Relaxed crystal structures

Sr3AlO (Pm-3m), relaxed in r2SCAN:
{"group": "Pm-3m", "cell": {"a": 5.17}, "sites": [["Sr", "3c", 0, 0.5, 0.5], ["Al", "1a", 0, 0, 0], ["O", "1b", 0.5, 0.5, 0.5]]}

CrV2S4 (C2/m), relaxed in r2SCAN:
{"group": "C2/m", "cell": {"a": 12.551, "b": 3.399, "c": 6.001, "beta": 116.35}, "sites": [["Cr", "2a", 0, 0, 0], ["V", "4i", 0.2615, 0, 0.2997], ["S", "4i", 0.1137, 0, 0.4436], ["S", "4i", 0.3672, 0, 0.0262]]}

CrV2S4 (C2/m), relaxed in revTPSS:
{"group": "C2/m", "cell": {"a": 12.494, "b": 3.202, "c": 5.791, "beta": 115.01}, "sites": [["Cr", "2a", 0, 0, 0], ["V", "4i", 0.2587, 0, 0.3236], ["S", "4i", 0.1062, 0, 0.4475], ["S", "4i", 0.3614, 0, 0.0228]]}

MgMnSi (P4/nmm), relaxed in r2SCAN:
{"group": "P4/nmm", "origin": 2, "cell": {"a": 3.949, "c": 6.424}, "sites": [["Mg", "2c", 0.25, 0.25, 0.3377], ["Mn", "2a", 0.75, 0.25, 0], ["Si", "2c", 0.25, 0.25, 0.7645]]}

Fe3CoGa (Cm), relaxed in r2SCAN:
{"group": "Cm", "cell": {"a": 11.75, "b": 4.123, "c": 5.017, "beta": 100.32}, "sites": [["Fe", "2a", 0, 0, 0], ["Fe", "2a", 0.0096, 0, 0.5051], ["Fe", "2a", 0.2008, 0, 0.3994], ["Fe", "2a", 0.2046, 0, 0.9035], ["Fe", "2a", 0.4072, 0, 0.7891], ["Fe", "2a", 0.6092, 0, 0.1962], ["Co", "2a", 0.5982, 0, 0.6956], ["Co", "2a", 0.8002, 0, 0.0941], ["Ga", "2a", 0.4038, 0, 0.2786], ["Ga", "2a", 0.7993, 0, 0.6061]]}

PuTa2Ru3 (P4/mmm), relaxed in r2SCAN:
{"group": "P4/mmm", "cell": {"a": 3.12, "c": 10.646}, "sites": [["Pu", "1a", 0, 0, 0], ["Ta", "2g", 0, 0, 0.3431], ["Ru", "1d", 0.5, 0.5, 0.5], ["Ru", "2h", 0.5, 0.5, 0.2116]]}

FeCo6 (C2/m), relaxed in r2SCAN:
{"group": "C2/m", "cell": {"a": 8.429, "b": 3.969, "c": 4.662, "beta": 95.77}, "sites": [["Fe", "2a", 0, 0, 0], ["Co", "4i", 0.1432, 0, 0.5753], ["Co", "4i", 0.2847, 0, 0.1434], ["Co", "4i", 0.4278, 0, 0.7135]]}

FeCo6 (R-3), relaxed in r2SCAN:
{"group": "R-3", "cell": {"a": 6.591, "c": 6.107}, "sites": [["Fe", "3a", 0, 0, 0], ["Co", "18f", 0.4295, 0.1411, -0.0021]]}

FeNi6 (R-3), relaxed in r2SCAN:
{"group": "R-3", "cell": {"a": 6.542, "c": 6.059}, "sites": [["Fe", "3a", 0, 0, 0], ["Ni", "18f", 0.4282, 0.1414, -0.0028]]}

NdCoSi (P4/nmm), relaxed in r2SCAN:
{"group": "P4/nmm", "origin": 2, "cell": {"a": 4.033, "c": 7.025}, "sites": [["Nd", "2c", 0.25, 0.25, 0.31], ["Co", "2a", 0.75, 0.25, 0], ["Si", "2c", 0.25, 0.25, 0.8327]]}
